Relaxed structures: LaOCl on GaGeTe

In the stack, the two sheets are strained by up to about 3% to share a cell.

The stack (Cl22Ga24Ge24La22O22Te24), relaxed in r2SCAN+rVV10:
138
Lattice="12.3803 0 0 -3.9127 13.9499 0 0 0 31.142" pbc="T T F"
Te 2.09 1.173 7.008
Te 6.217 1.175 7.007
Te 10.344 1.175 7.01
Te 0.08 4.663 7.011
Te 4.207 4.66 7.009
Te 8.334 4.663 7.008
Te 6.324 8.148 7.008
Te -1.93 8.151 7.008
Te 2.197 8.151 7.01
Te 0.186 11.638 7.007
Te 4.314 11.638 7.01
Te 8.44 11.635 7.008
Ga 0.037 2.32 8.257
Ga 4.16 2.318 8.258
Ga 8.286 2.322 8.258
Ga 2.154 5.809 8.257
Ga 6.277 5.806 8.258
Ga 10.403 5.811 8.258
Ga 0.139 9.299 8.258
Ga 4.271 9.296 8.257
Ga 8.393 9.294 8.258
Ga -1.87 12.781 8.258
Ga 2.256 12.785 8.258
Ga 6.388 12.783 8.257
Ge 0.041 2.335 10.685
Ge 4.165 2.333 10.685
Ge 8.294 2.336 10.686
Ge 2.158 5.822 10.686
Ge 6.282 5.821 10.686
Ge 10.412 5.823 10.686
Ge 0.147 9.311 10.687
Ge 4.274 9.309 10.686
Ge 8.397 9.308 10.687
Ge -1.866 12.796 10.686
Ge 2.264 12.798 10.686
Ge 6.391 12.797 10.686
Ge 2.115 3.485 11.474
Ge 6.238 3.482 11.476
Ge 10.37 3.486 11.472
Ge 0.107 6.974 11.476
Ge 4.231 6.973 11.478
Ge 8.355 6.97 11.48
Ge -1.91 10.457 11.481
Ge 2.221 10.461 11.479
Ge 6.346 10.46 11.481
Ge 0.206 13.944 11.478
Ge 4.338 13.948 11.474
Ge 8.463 13.947 11.477
Ga 0.002 0.007 13.908
Ga 4.123 0.002 13.912
Ga 8.251 0.007 13.902
Ga 2.124 3.495 13.901
Ga 6.243 3.489 13.908
Ga 10.372 3.497 13.896
Ga 0.112 6.987 13.906
Ga 4.239 6.984 13.908
Ga 8.361 6.978 13.915
Ga -1.905 10.467 13.919
Ga 2.226 10.472 13.912
Ga 6.352 10.471 13.915
Te 10.318 1.157 15.138
Te 0.071 4.638 15.134
Te 6.189 1.142 15.158
Te 2.068 1.161 15.165
Te 4.195 4.644 15.162
Te 8.319 4.624 15.155
Te -1.942 8.114 15.173
Te 2.191 8.124 15.16
Te 6.313 8.128 15.176
Te 0.163 11.606 15.175
Te 4.293 11.618 15.164
Te 8.42 11.62 15.179
Cl 7.103 2.085 18.741
Cl 3.35 3.328 18.732
Cl 8.277 5.895 18.743
Cl 4.536 7.14 18.723
Cl 0.799 8.416 18.736
Cl 9.459 9.685 18.73
Cl 5.736 10.945 18.734
Cl 2.003 12.221 18.726
Cl -1.734 13.471 18.733
Cl 10.838 0.797 18.765
Cl -0.387 4.604 18.769
La 4.633 0.802 20.174
La 0.903 2.068 20.176
La 9.548 3.34 20.179
La 5.817 4.608 20.175
La 2.086 5.877 20.176
La -1.647 7.146 20.174
La 7.003 8.412 20.169
La 3.271 9.68 20.175
La -0.463 10.948 20.169
La 8.187 12.214 20.172
La 4.453 13.482 20.177
O 0.311 0.167 21.442
O 6.499 0.168 21.447
O 2.769 1.435 21.448
O 8.956 1.435 21.442
O 5.224 2.705 21.439
O 1.495 3.973 21.44
O 7.682 3.974 21.449
O 3.952 5.24 21.447
O 10.141 5.241 21.443
O 0.221 6.511 21.449
O 6.409 6.511 21.439
O 2.679 7.778 21.439
O 8.869 7.779 21.447
O -1.054 9.048 21.44
O 5.136 9.046 21.445
O 1.404 10.313 21.446
O 7.595 10.312 21.439
O -2.328 11.581 21.446
O 3.861 11.581 21.441
O 0.13 12.849 21.439
O 6.319 12.848 21.449
O 11.416 2.703 21.451
La 10.824 0.802 22.713
La 7.091 2.07 22.714
La 3.359 3.34 22.714
La -0.373 4.606 22.713
La 8.276 5.877 22.713
La 4.545 7.144 22.713
La 0.811 8.412 22.712
La 9.461 9.68 22.712
La 5.731 10.947 22.712
La 1.994 12.215 22.713
La -1.737 13.482 22.713
Cl 4.636 0.804 24.159
Cl 0.901 2.07 24.16
Cl 9.55 3.338 24.159
Cl 5.817 4.607 24.16
Cl 2.088 5.878 24.159
Cl -1.646 7.143 24.159
Cl 7.001 8.409 24.159
Cl 3.269 9.681 24.16
Cl -0.462 10.95 24.159
Cl 8.186 12.214 24.157
Cl 4.451 13.484 24.158
